Relaxed surfaces of LiO (P63/mmc)

Miller indices refer to the conventional cell with roughly a = 3.1 Å, c = 7.6 Å. A slab's termination, or an adsorbate's site, needn't be the most stable one. Unless it was free, the lattice is the bulk crystal's, which may come from another functional.

A (20-21) slab (32 Li and 32 O atoms), relaxed in r2SCAN with the first 27 atoms held:
64
Lattice="3.1118 0 0 1.5559 15.4282 0 0 0 26.2219" pbc="T T F"
Li 3.112 8.721 11.01
Li 1.556 14.487 11.121
Li 1.556 4.824 11.231
O 3.112 11.708 11.54
Li 3.112 2.798 11.784
O 1.556 7.811 11.761
O 3.112 13.212 11.807
O 1.556 9.316 12.028
Li 1.556 0.771 12.337
Li 3.112 6.537 12.448
Li 1.556 12.303 12.558
O 1.556 3.758 12.867
O 1.556 5.263 13.134
Li 3.112 10.277 13.111
O 1.556 15.29 13.088
O 3.112 1.367 13.355
Li 1.556 8.25 13.664
Li 3.112 14.016 13.774
Li 3.112 4.354 13.885
O 1.556 11.237 14.194
Li 1.556 2.327 14.438
O 3.112 7.341 14.415
O 1.556 12.742 14.461
O 3.112 8.845 14.682
Li 3.112 0.301 14.991
Li 1.556 6.066 15.101
Li 3.112 11.832 15.212
Li 1.556 1.681 7.19
O 3.112 0.77 7.764
O 3.112 2.29 8.034
Li 3.112 11.387 8.154
Li 1.556 8.948 8.434
Li 3.112 14.935 8.543
O 1.556 12.156 8.875
O 3.112 8.217 9.1
O 1.556 13.659 9.092
O 3.112 9.747 9.244
Li 1.556 3.304 9.258
Li 3.112 1.247 9.678
Li 1.556 6.874 9.953
Li 3.112 12.855 9.952
O 3.112 4.233 10.147
O 1.556 0.307 10.404
O 3.112 5.724 10.416
Li 1.556 10.782 10.546
O 1.556 1.811 10.676
O 3.112 3.253 15.468
O 3.112 4.754 15.748
O 3.112 14.818 15.73
Li 1.556 9.719 15.902
O 1.556 0.885 15.996
Li 3.112 7.793 16.388
Li 1.556 13.601 16.35
Li 1.556 3.874 16.521
Li 3.112 1.811 16.948
O 3.112 10.832 16.86
O 1.556 6.773 17.019
O 3.112 12.351 17.097
O 1.556 8.224 17.282
Li 3.112 5.65 17.656
Li 1.556 11.401 17.748
O 1.556 2.764 18.124
O 1.556 4.282 18.411
Li 3.112 3.402 18.988
